Relaxed point defects in Mg3RhSn (Cmcm)

Each is one defect in a periodic cell, named by the atoms that it adds and removes. Nearby atoms may have rearranged, and its site needn't be the most stable one. Unless it was free, the lattice is the bulk crystal's, which may come from another functional.

One Mg vacancy (Mg35Rh12Sn12), relaxed in PBEsol:
59
Lattice="0 9.8839 0 6.677 -4.9419 8.7667 0 -19.7678 -17.5334" pbc="T T T"
Mg 0 -12.867 -16.714
Rh 0 -8.543 -15.358
Mg 0 -15.684 -15.261
Mg 0 -12.813 -13.888
Mg 2.039 -17.694 -13.729
Sn 2.189 -14.813 -13.122
Sn 0 -9.845 -13.072
Mg 2.248 -11.887 -12.375
Rh 4.465 -21.154 -10.95
Mg 4.446 -14.012 -10.95
Mg 2.479 -9.132 -10.95
Mg 0 -7.372 -10.952
Mg 0 -4.227 -10.951
Rh 2.358 -16.239 -10.95
Rh 0 -11.362 -10.95
Mg 4.477 -16.836 -9.494
Mg 2.249 -11.886 -9.525
Sn 0 -9.845 -8.828
Sn 2.19 -4.928 -8.778
Sn 4.457 -9.897 -8.716
Mg 2.04 -7.81 -8.171
Mg 0 -2.928 -8.013
Mg 4.458 -12.82 -7.896
Mg 2.216 -10.658 -6.588
Rh 4.431 -8.45 -6.561
Mg 0 -5.798 -6.64
Rh 2.245 -3.507 -6.572
Mg 4.461 -15.601 -6.546
Rh 0 1.342 -6.543
Mg 2.219 -7.878 -5.237
Mg 0 -2.982 -5.187
Mg 4.638 -12.752 -4.963
Sn 4.488 -9.871 -4.356
Sn 2.221 -4.955 -4.418
Sn 0 -0.021 -4.359
Mg 4.429 -6.945 -3.608
Mg 2.201 -2.01 -3.641
Mg 0 2.94 -3.619
Rh 4.319 -11.297 -2.183
Rh 2.212 -6.328 -2.184
Mg 4.198 -4.19 -2.184
Rh 0 -1.434 -2.185
Mg 2.231 0.814 -2.184
Mg 0 5.728 -2.184
Mg 4.428 -6.944 -0.759
Mg 2.2 -2.01 -0.728
Mg 0 2.94 -0.748
Sn 4.487 -9.87 -0.012
Sn 0 9.862 -0.009
Sn 2.22 4.929 0.051
Mg 4.637 -2.868 0.596
Mg 2.219 2.006 0.871
Mg 4.461 -5.716 2.178
Mg 2.216 -0.776 2.221
Rh 4.432 1.435 2.194
Rh 2.246 6.376 2.206
Mg 4.458 -2.936 3.529
Sn 4.456 -0.014 4.349
Mg 4.476 2.932 5.126
